Relaxed structures from a DFT study of the I2 stacking fault on (0001) in a random wurtzite Ga0.5In0.5N alloy

They can include metastable forms and reference structures, such as a clean host or a free molecule. Learned potentials proposed many of the starting structures, and made any amorphous part.

The alloy (36 Ga, 36 In and 72 N atoms), relaxed in r2SCAN:
144
Lattice="10.0887 -5.8247 0 0 11.6494 0 1.6815 -0.9708 16.3604" pbc="T T T"
In 10.015 -1.949 0.335
Ga 5.097 0.948 0.323
In 1.72 0.985 0.306
Ga 8.368 0.986 0.325
Ga 10.055 3.85 0.314
In 3.467 3.877 0.33
In 6.775 3.861 0.324
In 8.427 6.757 0.324
In 3.355 -1.938 0.351
Ga 6.635 -1.895 0.391
Ga 1.601 6.825 0.38
Ga 5.012 6.752 0.375
N 6.533 -1.908 2.349
N 4.958 0.933 2.307
N 8.457 1.052 2.275
N 9.976 3.884 2.311
N 5.013 6.574 2.331
N 1.502 6.877 2.326
N 10.031 -2.109 2.469
N 3.419 -1.835 2.483
N 1.727 1.177 2.462
N 3.564 3.791 2.495
N 6.788 4.014 2.476
N 8.566 6.699 2.467
In 8.324 -0.954 3.033
Ga 10.01 2.019 2.955
In 1.711 4.825 2.98
In 3.34 7.748 3.007
In 6.718 7.688 3.032
Ga 10.105 -3.926 3.1
In 1.622 -0.879 3.096
Ga 5.005 -0.904 3.06
Ga 3.443 1.929 3.081
In 6.699 1.955 3.088
Ga 5.13 4.789 3.125
Ga 8.437 4.852 3.108
N 9.936 2.094 4.943
N 10.055 -4.002 5.042
N 5.038 -0.827 5.05
N 3.572 1.884 5.07
N 5.233 4.699 5.12
N 8.432 4.846 5.108
N 1.69 4.861 5.109
N 3.336 7.78 5.134
N 8.204 -0.933 5.177
N 1.684 -0.737 5.247
N 6.761 1.911 5.238
N 6.672 7.554 5.182
In 10.02 0.078 5.707
In 1.736 2.821 5.711
Ga 8.358 2.959 5.725
In 5.053 -2.849 5.845
Ga 6.648 0.03 5.82
Ga 3.425 0.052 5.78
Ga 5.145 2.836 5.809
Ga 6.779 5.721 5.823
In 3.485 5.773 5.804
Ga 10.034 5.848 5.777
In 1.62 8.839 5.79
In 8.362 -2.965 5.851
N 9.94 -5.692 7.721
N 8.311 2.981 7.68
N 6.603 -0.108 7.79
N 3.494 -0.042 7.763
N 10.074 0.062 7.831
N 5.196 2.773 7.804
N 1.706 2.893 7.832
N 6.73 5.785 7.852
N 3.55 5.88 7.948
N 1.784 8.903 7.939
N 8.246 -2.968 8.017
N 5.05 -2.902 8.021
Ga 6.744 3.849 8.44
Ga 3.428 -1.866 8.519
In 1.697 0.898 8.545
Ga 5.067 0.884 8.489
In 8.301 1.006 8.527
In 3.468 3.82 8.541
In 9.996 3.971 8.526
Ga 5.14 6.824 8.519
Ga 8.359 6.775 8.5
In 1.735 6.852 8.544
Ga 6.669 -1.918 8.555
In 10.082 -1.932 8.574
N 6.857 3.727 10.413
N 8.585 -4.922 10.46
N 6.765 -1.756 10.507
N 3.327 -1.748 10.469
N 5.049 0.805 10.485
N 5.091 6.803 10.467
N 10.252 -1.845 10.726
N 1.694 0.941 10.721
N 8.397 1 10.692
N 3.296 3.725 10.675
N 9.922 3.974 10.671
N 1.525 6.789 10.673
In 8.443 -2.906 11.166
In 5.027 -2.825 11.203
Ga 6.738 0.054 11.225
In 6.815 5.736 11.163
In 3.333 5.792 11.214
In 1.646 8.839 11.239
Ga 10.119 -5.828 11.286
Ga 3.39 0.026 11.262
Ga 10.031 0.036 11.3
In 5.122 2.797 11.261
Ga 1.681 2.854 11.303
Ga 8.415 2.893 11.295
N 9.922 0.09 13.25
N 6.729 0.165 13.195
N 8.331 -2.969 13.283
N 3.434 0.015 13.282
N 1.668 2.75 13.256
N 8.446 2.927 13.308
N 6.726 5.642 13.298
N 10.2 5.747 13.263
N 3.308 5.802 13.329
N 5.211 2.816 13.419
N 4.879 8.814 13.365
N 1.685 8.911 13.366
Ga 1.728 0.896 13.865
Ga 5.103 0.943 13.947
Ga 8.356 1.021 13.934
Ga 10.111 3.89 13.933
Ga 3.3 -1.873 13.994
In 10.052 -1.935 13.969
In 6.684 -1.838 13.965
In 3.393 3.801 14.001
Ga 6.801 3.829 13.975
In 8.426 6.715 14.04
In 5.047 6.764 14.037
In 1.607 6.872 14
N 1.691 0.972 15.809
N 5.216 0.882 15.906
N 10.202 3.8 15.888
N 6.806 4.019 15.915
N 8.401 0.857 15.95
N 3.232 9.629 15.966
N 6.794 -1.869 16.095
N 9.919 -1.873 16.139
N 11.722 0.96 16.15
N 3.36 3.995 16.157
N 5.012 6.654 16.198
N 8.267 6.874 16.203

The alloy (36 Ga, 36 In and 72 N atoms), relaxed in r2SCAN:
144
Lattice="10.0887 -5.8247 0 0 11.6494 0 -1.6815 -0.9708 16.3649" pbc="T T T"
In 8.447 -4.873 0.325
In 3.348 -1.966 0.341
In 10.043 -1.949 0.347
Ga 5.08 0.949 0.326
In 1.722 0.975 0.295
Ga 8.366 0.997 0.318
Ga 10.051 3.845 0.315
In 3.463 3.878 0.335
In 6.769 3.888 0.326
Ga 6.638 -1.876 0.381
Ga 1.611 6.799 0.385
Ga 5.004 6.76 0.36
N 6.543 -1.86 2.339
N 4.923 0.926 2.317
N 8.439 1.082 2.267
N 5.01 6.603 2.307
N 1.507 6.813 2.333
N -0.135 9.697 2.313
N 1.736 1.133 2.445
N 8.607 -4.887 2.473
N 3.4 -1.907 2.471
N 0 3.717 2.483
N 3.573 3.779 2.494
N 6.775 4.088 2.486
Ga -0.061 7.814 2.941
In 6.72 -3.919 2.968
Ga 4.959 -0.927 3.032
In 8.371 -0.935 2.982
In 6.664 2.009 3.022
In 1.615 -0.924 3.077
Ga 0.091 1.908 3.141
Ga 3.403 1.921 3.103
In 1.753 4.787 3.097
Ga 5.092 4.842 3.132
Ga 8.444 4.919 3.095
In 3.324 7.691 3.062
N -0.032 7.801 4.907
N 4.846 -0.926 5.011
N 6.683 -3.99 5.107
N 8.391 -0.95 5.111
N 0.199 1.885 5.117
N 3.404 1.909 5.102
N 5.061 4.856 5.126
N 8.439 5.078 5.085
N 1.651 -0.851 5.215
N 6.577 2.083 5.157
N 3.304 7.536 5.208
N 1.866 4.696 5.264
In 8.459 -2.985 5.733
Ga 4.965 2.964 5.748
Ga 6.696 5.834 5.743
In 4.978 -2.934 5.828
Ga 3.305 0.034 5.775
In 6.619 0.039 5.751
Ga 0.036 0.053 5.813
Ga 1.8 2.812 5.813
In 8.393 3.035 5.753
In 0.096 5.826 5.762
In 1.658 8.75 5.85
Ga 3.425 5.718 5.881
N 4.922 2.982 7.697
N 6.601 5.939 7.701
N 3.263 -0.107 7.761
N 0.11 -0.042 7.786
N 1.848 2.752 7.809
N 8.435 -2.922 7.852
N 6.694 0.039 7.865
N 8.531 3.076 7.906
N 3.377 5.788 7.892
N 0.181 5.906 7.915
N 4.884 -2.966 7.999
N 1.68 8.739 8.023
Ga 3.308 -1.919 8.539
Ga 1.71 0.87 8.48
In 4.933 1.009 8.546
In 8.448 1.029 8.535
In 0.12 3.835 8.514
Ga 3.375 3.848 8.465
In 6.641 3.955 8.506
Ga 1.776 6.823 8.527
Ga 5.016 6.773 8.488
Ga 0.064 9.781 8.528
In 8.418 -4.918 8.562
In 6.714 -1.947 8.598
N 3.491 3.727 10.43
N 3.402 -1.758 10.497
N 1.689 0.795 10.48
N 5.232 6.732 10.452
N 1.723 6.799 10.472
N -0.04 9.895 10.474
N 8.421 -4.885 10.732
N 6.886 -1.847 10.746
N 5.031 1 10.706
N 8.244 0.965 10.665
N -0.066 3.727 10.654
N 6.559 3.971 10.658
In 5.075 -2.908 11.177
Ga 3.374 0.05 11.229
In 8.367 3.01 11.246
In 3.458 5.741 11.158
In -0.038 5.789 11.207
In 1.665 8.823 11.201
Ga 8.411 -2.969 11.301
Ga 0.028 0.022 11.262
Ga 6.666 0.037 11.308
In 1.753 2.792 11.253
Ga 5.054 2.894 11.301
Ga 6.759 5.818 11.285
N 3.368 0.163 13.199
N 8.398 -3.075 13.252
N 4.969 -2.967 13.294
N 0.073 0.012 13.282
N 6.56 0.092 13.262
N 5.086 2.929 13.315
N 3.37 5.645 13.295
N 6.838 5.746 13.263
N -0.06 5.799 13.319
N 1.851 2.813 13.41
N 8.409 3.083 13.372
N 1.516 8.813 13.362
Ga 8.458 -4.927 13.861
Ga 1.741 0.943 13.947
Ga 4.991 1.024 13.942
Ga 6.749 3.893 13.941
In 6.698 -1.937 13.975
In 3.318 -1.839 13.971
In 8.338 1.044 14.01
In 0.035 3.799 13.993
Ga 3.436 3.83 13.971
In 5.067 6.715 14.047
In 1.681 6.758 14.023
Ga -0.063 9.773 13.994
N 8.429 -4.844 15.803
N 1.849 0.886 15.904
N 6.841 3.812 15.898
N 3.435 4.023 15.911
N 5.029 0.869 15.966
N -0.132 9.62 15.967
N 3.42 -1.868 16.102
N 0.006 3.988 16.137
N 6.573 -1.871 16.151
N 8.368 0.954 16.161
N 1.642 6.639 16.178
N 4.91 6.883 16.212

The alloy (36 Ga, 36 In and 72 N atoms), relaxed in r2SCAN:
144
Lattice="10.0887 -5.8247 0 0 11.6494 0 0 1.9416 16.3683" pbc="T T T"
In 10.039 -1.931 0.321
Ga 5.069 0.934 0.337
In 1.707 0.988 0.312
Ga 8.362 0.987 0.322
Ga 10.042 3.844 0.302
In 3.462 3.887 0.308
In 6.761 3.873 0.304
In 8.434 6.785 0.336
In 3.353 9.685 0.341
Ga 6.642 -1.887 0.371
Ga 1.627 6.814 0.382
Ga 5.024 6.765 0.372
N 6.553 -1.885 2.319
N 4.891 0.891 2.341
N 8.438 1.062 2.277
N 9.931 3.866 2.293
N 5.053 6.604 2.328
N 1.547 6.855 2.334
N 0 3.764 2.446
N 1.692 1.161 2.477
N 3.568 3.795 2.459
N 6.753 4.035 2.455
N 8.59 6.766 2.489
N 3.403 9.746 2.469
Ga 10.034 1.987 2.922
In 8.355 -0.953 3.006
In 6.64 1.964 3.026
Ga 8.402 4.895 3.05
In 1.598 10.724 3.028
Ga 4.985 -0.983 3.056
Ga 0.042 1.981 3.149
Ga 3.381 1.952 3.086
In 1.761 4.82 3.061
Ga 5.1 4.822 3.117
In 3.379 7.708 3.089
In 6.735 7.747 3.062
N 10.074 1.948 4.887
N 4.994 -1.175 5.041
N 8.275 4.992 5.012
N 8.36 -1.071 5.139
N 3.359 2.056 5.064
N 0.023 2.17 5.125
N 5.088 4.832 5.114
N 1.623 10.697 5.149
N 6.524 1.964 5.165
N 1.89 4.811 5.223
N 6.74 7.766 5.233
N 3.54 7.602 5.256
In 8.349 2.959 5.685
In 0.043 5.784 5.716
Ga 6.672 5.854 5.739
Ga 8.38 -2.892 5.785
In 3.374 0.03 5.825
Ga 1.745 2.947 5.791
Ga 4.97 2.948 5.781
Ga 3.498 5.732 5.85
In 10.022 5.959 5.809
In 1.741 8.678 5.779
Ga 5.089 8.662 5.846
In 6.637 -0.058 5.86
N 8.288 -2.79 7.735
N 6.627 5.872 7.692
N 4.928 2.803 7.765
N 1.813 2.853 7.77
N 8.405 2.953 7.809
N 3.545 5.667 7.835
N 0.029 5.832 7.836
N 5.054 8.717 7.868
N 1.853 8.79 7.929
N 6.556 -0.062 8.022
N 3.37 0.001 8.005
N 0.102 11.82 7.951
Ga 6.694 -1.965 8.503
Ga 1.749 1.037 8.526
Ga 4.982 0.992 8.547
In 0.032 3.825 8.544
Ga 3.395 3.782 8.492
In 6.629 3.898 8.524
In 1.807 6.732 8.536
Ga 5.075 6.761 8.452
In 8.311 6.876 8.538
Ga 3.449 9.733 8.514
In 0.046 9.765 8.544
In 8.394 0.973 8.584
N 5.182 6.643 10.422
N 6.911 -2.007 10.462
N 1.648 1.158 10.475
N 5.08 1.156 10.501
N 3.37 3.71 10.487
N 3.402 9.715 10.462
N 8.569 1.069 10.733
N 0.019 3.855 10.72
N 6.716 3.908 10.692
N 9.925 3.878 10.671
N 1.62 6.637 10.672
N 8.242 6.884 10.68
In 6.758 0.007 11.169
In 3.347 0.085 11.208
Ga 5.057 2.963 11.229
In 1.645 8.704 11.207
In 5.133 8.655 11.156
Ga 8.444 -2.914 11.287
Ga 1.711 2.935 11.265
Ga 8.348 2.949 11.308
In 3.446 5.706 11.257
Ga 0.003 5.767 11.3
Ga 6.737 5.803 11.302
In 10.054 5.924 11.251
N 5.047 3.076 13.2
N 8.523 -2.988 13.262
N 10.076 -0.163 13.251
N 6.648 -0.054 13.286
N 1.753 2.925 13.286
N 8.24 3.005 13.259
N 6.766 5.837 13.317
N 5.049 8.557 13.289
N 1.625 8.719 13.319
N 3.197 0.076 13.37
N 3.534 5.724 13.416
N 0.003 11.821 13.38
Ga 0.049 3.811 13.867
Ga 6.67 3.931 13.946
Ga 8.429 6.809 13.941
In 6.748 -2.023 14.037
Ga 1.619 1.039 14.004
In 8.374 0.976 13.968
In 5.001 1.073 13.972
Ga 3.42 3.852 13.952
In 10.018 3.954 14.012
In 1.715 6.717 13.983
Ga 5.119 6.746 13.971
In 3.368 9.671 14.03
N 0.013 3.897 15.809
N 3.523 3.793 15.915
N 8.515 6.732 15.899
N 5.12 6.945 15.908
N 6.703 3.766 15.971
N 1.549 12.539 15.98
N 5.104 1.039 16.101
N 8.247 1.043 16.137
N 1.688 6.917 16.128
N 6.594 -1.854 16.195
N 10.048 3.863 16.166
N 3.34 9.554 16.183

The alloy (36 Ga, 36 In and 72 N atoms), relaxed in r2SCAN:
144
Lattice="10.0887 -5.8247 0 0 11.6494 0 -1.6815 0.9708 16.367" pbc="T T T"
In 10.033 -1.961 0.338
In 1.717 0.98 0.294
Ga 5.077 0.956 0.321
Ga 8.363 0.992 0.34
Ga 10.048 3.843 0.319
In 3.461 3.877 0.315
In 6.757 3.872 0.311
In 8.428 6.762 0.323
In 3.357 9.702 0.342
Ga 6.64 -1.894 0.394
Ga 1.616 6.814 0.378
Ga 5.016 6.76 0.355
N 4.904 0.953 2.305
N 8.443 1.07 2.302
N 5.028 6.598 2.303
N 1.537 6.858 2.327
N -0.134 9.692 2.318
N 6.548 -1.896 2.354
N 1.712 1.148 2.444
N 8.568 -4.947 2.469
N 3.43 -1.849 2.471
N -0.019 3.683 2.474
N 3.548 3.79 2.471
N 6.73 4.047 2.46
In 8.371 -0.964 2.998
Ga 5.004 -0.882 3.032
In 6.644 1.99 3.047
In 1.724 4.813 3.021
In 3.373 7.747 3.024
In 6.726 7.694 3.042
Ga -0.043 7.818 2.954
In 1.624 -0.907 3.065
Ga 0.033 1.863 3.131
Ga 3.372 1.949 3.107
Ga 5.067 4.835 3.122
Ga 8.394 4.847 3.079
N 0.034 7.81 4.922
N 5.076 -0.756 4.993
N 8.427 -1.002 5.125
N 0.002 1.729 5.091
N 3.334 1.979 5.118
N 5.007 4.861 5.126
N 8.264 4.863 5.051
N 1.709 -0.815 5.193
N 6.541 2.061 5.19
N 1.823 4.787 5.151
N 6.74 7.577 5.21
N 3.553 7.749 5.152
In 8.36 1.032 5.715
Ga 6.646 3.94 5.726
Ga 8.421 6.702 5.75
In 6.671 -1.992 5.773
In 3.434 -1.872 5.84
Ga 1.713 1.012 5.806
Ga 4.966 1.043 5.759
In 0.06 3.767 5.782
Ga 3.395 3.871 5.781
Ga 5.062 6.732 5.809
In 1.74 6.814 5.804
In -0.026 9.775 5.803
N 4.901 0.91 7.724
N 6.693 3.909 7.672
N 8.557 6.673 7.715
N 1.731 0.992 7.803
N 8.446 0.97 7.834
N 3.237 3.957 7.775
N 4.912 6.855 7.779
N 6.613 -2.058 7.915
N 0.135 3.757 7.922
N 3.402 -1.9 8.026
N 1.812 6.915 7.972
N 0.179 9.798 7.962
Ga 3.334 0.032 8.488
In 6.686 -0.004 8.536
Ga 0.101 0.061 8.46
Ga 1.734 2.851 8.513
In 4.982 2.925 8.499
In 8.426 2.985 8.512
Ga 3.379 5.82 8.472
In 6.693 5.88 8.482
Ga 5.007 8.694 8.53
In 8.43 -3.001 8.585
In 0.079 5.786 8.56
Ga 1.764 8.796 8.557
N -0.027 0.196 10.423
N 3.503 5.669 10.437
N 5.208 -2.993 10.489
N 3.41 0.179 10.457
N 1.712 2.743 10.504
N 1.691 8.754 10.499
N 8.23 2.917 10.645
N 6.585 5.908 10.641
N 6.873 0.094 10.701
N 5.051 2.931 10.673
N -0.082 5.676 10.698
N 8.419 -2.943 10.752
In 5.074 -0.969 11.175
In 1.669 -0.865 11.203
Ga 3.394 1.988 11.216
In 8.39 4.958 11.244
In -0.064 7.743 11.228
In 3.426 7.68 11.175
Ga 6.755 -3.898 11.289
Ga 8.392 -1.028 11.312
Ga 0.036 1.966 11.254
Ga 6.666 1.971 11.3
In 1.754 4.742 11.261
Ga 5.07 4.831 11.28
N 3.374 2.103 13.189
N 8.381 -1.132 13.262
N 4.966 -1.021 13.29
N 0.07 1.951 13.277
N 6.562 2.027 13.253
N 5.088 4.866 13.302
N 3.358 7.588 13.305
N -0.069 7.748 13.338
N 6.833 7.68 13.265
N 1.845 4.757 13.417
N 8.414 5.024 13.369
N 1.518 10.765 13.363
Ga 8.45 -2.991 13.859
Ga 1.741 2.882 13.935
Ga 4.995 2.962 13.936
Ga 6.747 5.829 13.938
In 6.687 0.008 13.992
Ga -0.063 0.069 14
In 3.322 0.108 13.979
In 8.325 2.989 14.022
In 0.025 5.742 13.994
Ga 3.435 5.77 13.966
In 1.676 8.71 14.029
In 5.063 8.656 14.036
N 8.416 -2.915 15.802
N 1.844 2.823 15.893
N 6.836 5.74 15.896
N 3.433 5.966 15.903
N 5.033 2.799 15.96
N -0.134 11.561 15.972
N 3.433 0.077 16.108
N -0.004 5.935 16.146
N 4.91 -2.827 16.197
N 6.567 0.07 16.165
N 8.36 2.894 16.172
N 1.65 8.594 16.186

The alloy (36 Ga, 36 In and 72 N atoms), relaxed in r2SCAN:
144
Lattice="10.0887 -5.8247 0 0 11.6494 0 0 -1.9416 16.3677" pbc="T T T"
In 8.429 -4.885 0.329
In 3.36 -1.952 0.345
In 1.716 0.985 0.294
Ga 5.077 0.959 0.32
Ga 8.36 0.995 0.334
Ga 10.044 3.841 0.314
In 3.465 3.882 0.319
In 6.756 3.873 0.304
In 10.037 -1.959 0.356
Ga 6.637 -1.89 0.391
Ga 1.62 6.814 0.382
Ga 5.017 6.763 0.356
N 6.541 -1.888 2.35
N 4.906 0.961 2.305
N 8.432 1.079 2.292
N 9.944 3.86 2.315
N 5.033 6.603 2.297
N 1.545 6.855 2.331
N 1.711 1.152 2.447
N 8.567 -4.947 2.475
N 10.073 -2.138 2.498
N 3.438 -1.857 2.478
N 3.558 3.796 2.474
N 6.732 4.049 2.453
Ga 10.042 1.98 2.945
In 6.725 -3.944 3.036
In 8.362 -0.951 2.983
In 1.618 -0.915 3.034
Ga 5.002 -0.868 3.037
In 1.738 4.813 3.036
In 3.384 7.739 3.041
Ga 0.03 1.857 3.144
Ga 3.375 1.954 3.106
In 6.641 2.001 3.063
Ga 5.08 4.846 3.12
Ga 8.387 4.846 3.084
N 0.027 7.771 4.905
N 5.065 -0.726 5.004
N 10.081 -4.107 5.117
N 8.403 -0.98 5.103
N 3.334 1.99 5.112
N 5.033 4.888 5.113
N 8.251 4.864 5.064
N 6.738 -4.043 5.193
N 1.689 -0.84 5.154
N 6.53 2.087 5.211
N 1.853 4.775 5.174
N 3.578 7.729 5.177
In 8.34 1.04 5.733
In 0.042 3.787 5.722
Ga 8.385 -4.944 5.758
In 6.658 -1.97 5.774
In 3.422 -1.876 5.803
Ga 1.724 0.98 5.774
Ga 4.954 1.071 5.788
Ga 3.456 3.885 5.777
In 10.05 3.911 5.764
Ga 6.635 3.959 5.766
Ga 5.106 6.739 5.849
In 1.747 6.81 5.805
N 8.331 -4.979 7.73
N 1.822 0.875 7.742
N 6.593 3.979 7.742
N 4.883 1.053 7.775
N 0.034 3.856 7.844
N 3.518 3.988 7.778
N 6.571 -2.01 7.912
N 8.362 0.993 7.852
N 5.08 6.819 7.867
N 0.126 9.585 7.892
N 3.401 -1.939 7.963
N 1.853 6.891 7.967
Ga 5.056 2.93 8.422
Ga 6.71 5.821 8.437
In 8.387 -2.962 8.542
Ga 4.998 -2.931 8.54
In 0.047 -0.028 8.549
Ga 3.377 -0.042 8.508
In 1.806 2.882 8.487
In 0.034 5.865 8.54
Ga 3.46 5.859 8.465
In 6.612 0.023 8.568
In 8.324 2.992 8.555
Ga 1.764 8.775 8.55
N 5.186 2.768 10.398
N 3.392 5.811 10.421
N 6.916 5.776 10.413
N 5.069 -2.777 10.507
N 3.371 -0.155 10.503
N 1.647 8.907 10.498
N 1.619 2.76 10.634
N 8.566 -2.829 10.706
N 0.023 -0.011 10.726
N 6.708 0.016 10.726
N 9.92 -0.009 10.674
N 8.242 3.009 10.698
In 5.143 4.782 11.133
In 6.767 -3.879 11.19
Ga 5.048 -0.944 11.226
In 1.64 4.816 11.208
In 3.338 7.82 11.223
Ga 1.711 -0.951 11.266
Ga 8.345 -0.949 11.307
In 3.445 1.843 11.252
Ga 0.008 1.894 11.3
Ga 6.732 1.92 11.302
In 10.045 2.034 11.266
Ga 8.445 4.864 11.276
N 5.044 -0.819 13.198
N 10.079 -4.041 13.253
N 6.657 -3.939 13.302
N 1.749 -0.963 13.287
N 8.243 -0.893 13.261
N 6.764 1.952 13.316
N 5.052 4.676 13.272
N 1.626 4.827 13.321
N 8.521 4.779 13.258
N 3.53 1.846 13.409
N 3.198 7.833 13.381
N 0.001 7.93 13.39
Ga 0.046 -0.072 13.864
Ga 3.419 -0.029 13.939
Ga 6.671 0.043 13.934
Ga 8.427 2.922 13.938
In 8.381 -2.912 13.997
In 5.002 -2.815 13.978
In 10.016 0.064 14.016
In 1.714 2.828 14.001
Ga 5.117 2.862 13.961
In 6.748 5.739 14.041
In 3.368 5.78 14.032
Ga 1.617 8.799 14.006
N 0.006 0.005 15.808
N 3.525 -0.082 15.897
N 8.515 2.835 15.896
N 5.114 3.061 15.897
N 6.712 -0.112 15.957
N 1.549 8.651 15.983
N 5.112 -2.833 16.109
N 8.253 -2.844 16.171
N 10.045 -0.022 16.169
N 1.678 3.023 16.15
N 3.333 5.678 16.185
N 6.593 5.912 16.199

The alloy (36 Ga, 36 In and 72 N atoms), relaxed in r2SCAN:
144
Lattice="10.0887 -5.8247 0 0 11.6494 0 1.6815 0.9708 16.3658" pbc="T T T"
In 10.03 -1.961 0.348
In 1.716 0.984 0.296
Ga 5.083 0.958 0.319
Ga 8.358 0.991 0.329
Ga 10.044 3.843 0.321
In 3.467 3.877 0.327
In 6.757 3.872 0.307
In 8.43 6.765 0.325
In 3.364 9.701 0.349
Ga 6.644 -1.885 0.382
Ga 1.619 6.81 0.394
Ga 5.019 6.761 0.354
N 6.558 -1.877 2.336
N 4.924 0.956 2.303
N 8.431 1.072 2.284
N 9.94 3.868 2.324
N 5.04 6.603 2.299
N 1.541 6.846 2.349
N 1.715 1.15 2.449
N 10.065 -2.145 2.485
N 3.564 3.785 2.48
N 6.733 4.049 2.455
N 8.567 6.712 2.471
N 3.451 9.797 2.484
Ga 10.027 1.982 2.939
Ga 5.028 -0.872 3.039
In 8.371 -0.949 3.004
In 1.732 4.783 3.031
In 3.389 7.74 3.032
In 6.728 7.727 3.026
In 1.626 10.733 3.035
Ga 10.12 -3.966 3.146
Ga 3.393 1.933 3.102
In 6.654 2.002 3.07
Ga 5.082 4.844 3.124
Ga 8.374 4.866 3.087
N 10.08 1.958 4.897
N 5.117 -0.739 5.008
N 10.087 -4.109 5.117
N 8.436 -0.972 5.122
N 3.373 1.935 5.1
N 5.025 4.886 5.12
N 8.217 4.914 5.071
N 6.559 2.098 5.216
N 1.849 4.713 5.172
N 3.566 7.728 5.175
N 6.733 7.659 5.178
N 1.699 10.797 5.16
In 10.017 3.94 5.718
In 1.718 6.775 5.704
In 10.128 -2.061 5.789
Ga 1.736 0.976 5.768
In 8.344 1.036 5.787
Ga 5.013 1.051 5.799
Ga 3.462 3.819 5.752
Ga 6.629 3.968 5.789
Ga 5.119 6.756 5.82
Ga 8.366 6.758 5.765
In 3.454 9.78 5.787
In 6.706 -1.944 5.852
N 1.831 0.883 7.729
N 3.515 3.763 7.723
N 8.283 6.873 7.747
N 5.076 0.972 7.796
N 10.038 3.891 7.837
N 6.58 3.989 7.774
N 1.695 6.789 7.827
N 5.184 6.897 7.815
N 10 -2.063 7.928
N 8.266 0.924 7.922
N 6.748 -1.906 8.031
N 3.557 9.807 7.956
Ga 6.738 5.848 8.442
Ga 8.378 -2.943 8.519
Ga 6.668 0.018 8.53
Ga 3.45 0.057 8.47
Ga 5.075 2.856 8.457
In 3.459 5.775 8.464
In 10.057 5.913 8.496
In 1.728 8.796 8.529
Ga 5.12 8.761 8.524
In 10.066 -0.019 8.59
In 1.755 2.86 8.563
In 8.293 2.956 8.588
N 3.32 0.182 10.43
N 6.859 5.681 10.413
N 8.568 -2.984 10.482
N 6.731 0.16 10.497
N 5.054 2.744 10.464
N 5.039 8.71 10.468
N 3.28 5.655 10.615
N 10.236 0.089 10.745
N 1.704 2.885 10.734
N 8.386 2.937 10.738
N 9.938 5.92 10.654
N 1.506 8.729 10.663
In 8.423 -0.966 11.185
In 5 -0.909 11.204
Ga 3.396 1.956 11.249
Ga 6.725 1.98 11.228
In 5.112 4.742 11.234
In 3.292 7.704 11.219
In 6.791 7.684 11.171
In 1.646 10.774 11.25
Ga 10.121 -3.885 11.282
Ga 10.022 1.975 11.317
Ga 1.678 4.793 11.305
Ga 8.421 4.845 11.292
N 6.723 2.099 13.197
N 10.201 -3.963 13.26
N 8.329 -1.022 13.298
N 3.435 1.945 13.275
N 9.925 2.03 13.267
N 1.671 4.691 13.255
N 8.447 4.874 13.309
N 6.721 7.589 13.302
N 3.295 7.732 13.331
N 4.872 -0.901 13.366
N 5.207 4.756 13.396
N 1.685 10.845 13.376
Ga 1.729 2.834 13.858
Ga 5.098 2.884 13.937
Ga 8.351 2.963 13.931
Ga 10.11 5.833 13.938
In 8.428 -2.995 14.036
In 10.059 0.003 13.98
Ga 3.298 0.063 14.003
In 6.675 0.1 13.973
In 3.395 5.734 14.009
Ga 6.793 5.771 13.963
In 5.035 8.698 14.035
In 1.607 8.808 14.024
N 1.691 2.913 15.802
N 5.207 2.828 15.896
N 10.199 5.744 15.895
N 6.794 5.967 15.9
N 8.394 2.802 15.952
N 3.231 11.561 15.981
N 6.794 0.079 16.102
N 8.275 -2.825 16.195
N 9.936 0.07 16.153
N 11.729 2.893 16.176
N 3.361 5.931 16.158
N 5.011 8.592 16.192
